Relaxed structures: C2/c Nb2O5(100) on Cmc21 Zn2PN3(100)

1 cell of Nb2O5(100) on 1 of Zn2PN3(100), with [010] along [001]; the film is strained by +1.1% and −1.9% in the plane and +0.3% along its normal. The learned potential PET-MAD placed the film on the substrate, for up to three pairs of terminations. DFT then relaxed up to 6 Å on each side of the interface, with the rest of the substrate held and the rest of the film rigid, and the same atoms of each slab alone.

The interface (24 N, 12 Nb, 30 O, 8 P and 16 Zn atoms), relaxed in r2SCAN+rVV10:
90
Lattice="4.9199 0 0 0 5.4378 0 0 0 50.4" pbc="T T F"
N 1.987 1.644 7.313
N 4.447 3.795 7.314
Zn 0.092 1.952 7.4
Zn 2.554 3.486 7.402
N 4.109 0.652 8.683
P 2.394 0.882 8.664
P 4.854 4.558 8.665
N 1.65 4.788 8.684
N 1.997 1.648 10.042
N 4.457 3.79 10.041
Zn 0.005 1.855 10.265
Zn 2.465 3.583 10.265
Zn 2.457 0.866 11.815
Zn 4.915 4.571 11.815
N 4.45 1.066 12.019
N 1.99 4.371 12.019
P 4.857 1.851 13.363
N 1.639 2.075 13.363
N 4.099 3.363 13.363
P 2.397 3.587 13.363
N 4.45 1.066 14.707
N 1.99 4.371 14.707
Zn 2.459 0.866 14.897
Zn 4.919 4.572 14.897
Zn 4.919 1.853 16.483
Zn 2.459 3.584 16.483
N 1.99 1.653 16.673
N 4.45 3.785 16.673
N 4.099 0.644 18.017
P 2.397 0.868 18.017
P 4.857 4.57 18.017
N 1.639 4.794 18.017
N 1.986 1.657 19.363
N 4.446 3.78 19.361
Zn 4.916 1.851 19.56
Zn 2.457 3.585 19.551
Zn 2.456 0.868 21.132
Zn 0.004 4.574 21.124
N 4.447 1.061 21.336
N 1.989 4.376 21.32
P 4.839 1.855 22.688
N 1.624 2.092 22.679
N 4.11 3.372 22.652
P 2.408 3.61 22.678
N 4.393 1.08 24.031
N 2.074 4.423 24.003
Zn 2.427 0.936 24.118
Zn 0.003 4.568 24.142
O 0.467 3.295 25.683
O 1.395 0.651 25.821
Nb 4.719 1.523 26.285
O 3.028 2.609 26.319
Nb 2.112 4.197 26.311
O 3.725 5.314 26.388
O 0.286 1.753 28.117
O 1.456 4.438 28.089
O 3 0.975 29.451
O 3.628 3.698 29.457
Nb 4.586 2.22 29.846
Nb 2.037 4.938 29.832
O 0.483 0.363 30.649
O 1.223 3.086 30.652
O 3.671 2.064 31.749
O 2.95 4.786 31.747
Nb 4.486 0.21 32.569
Nb 2.133 2.929 32.568
O 1.118 1.499 32.952
O 0.585 4.22 32.955
O 3.799 0.671 34.295
O 2.821 3.388 34.294
O 0.586 2.567 35.635
O 1.115 5.285 35.634
Nb 4.485 1.14 36.017
Nb 2.135 3.858 36.016
O 2.948 2.004 36.838
O 3.671 4.725 36.84
O 0.49 0.974 37.93
O 1.211 3.691 37.932
Nb 2.041 1.833 38.74
Nb 4.581 4.553 38.741
O 3.007 0.372 39.142
O 3.611 3.093 39.137
O 1.396 2.302 40.479
O 0.302 5.018 40.483
O 3.471 1.257 42.331
Nb 1.959 2.373 42.277
O 3.137 3.977 42.334
Nb 4.655 5.09 42.279
O 0.981 0.955 43.075
O 0.707 3.672 43.077

The strained slab of C2/c Nb2O5(100) alone (12 Nb and 30 O atoms), relaxed in r2SCAN+rVV10:
42
Lattice="4.9199 0 0 0 5.4378 0 0 0 30.72" pbc="T T F"
O 1.056 0.486 6.594
O 0.674 3.203 6.59
O 3.476 0.162 7.354
Nb 4.681 1.615 7.375
O 3.173 2.884 7.354
Nb 1.956 4.335 7.372
O 0.329 1.743 9.176
O 1.387 4.461 9.174
O 3.021 0.95 10.517
O 3.614 3.669 10.519
Nb 4.593 2.204 10.904
Nb 2.041 4.923 10.903
O 0.493 0.354 11.717
O 1.222 3.075 11.719
O 3.678 2.055 12.816
O 2.958 4.776 12.814
Nb 4.494 0.201 13.637
Nb 2.141 2.92 13.635
O 1.125 1.489 14.019
O 0.592 4.21 14.023
O 3.807 0.662 15.362
O 2.828 3.379 15.361
O 0.594 2.557 16.702
O 1.123 5.276 16.701
Nb 4.492 1.131 17.084
Nb 2.143 3.849 17.083
O 2.956 1.994 17.905
O 3.679 4.716 17.907
O 0.498 0.965 18.997
O 1.218 3.681 18.999
Nb 2.049 1.824 19.807
Nb 4.589 4.544 19.808
O 3.015 0.363 20.209
O 3.619 3.084 20.204
O 1.403 2.292 21.546
O 0.31 5.009 21.55
Nb 1.967 2.364 23.344
Nb 4.663 5.08 23.346
O 3.479 1.247 23.398
O 3.144 3.968 23.401
O 0.988 0.946 24.142
O 0.715 3.663 24.144
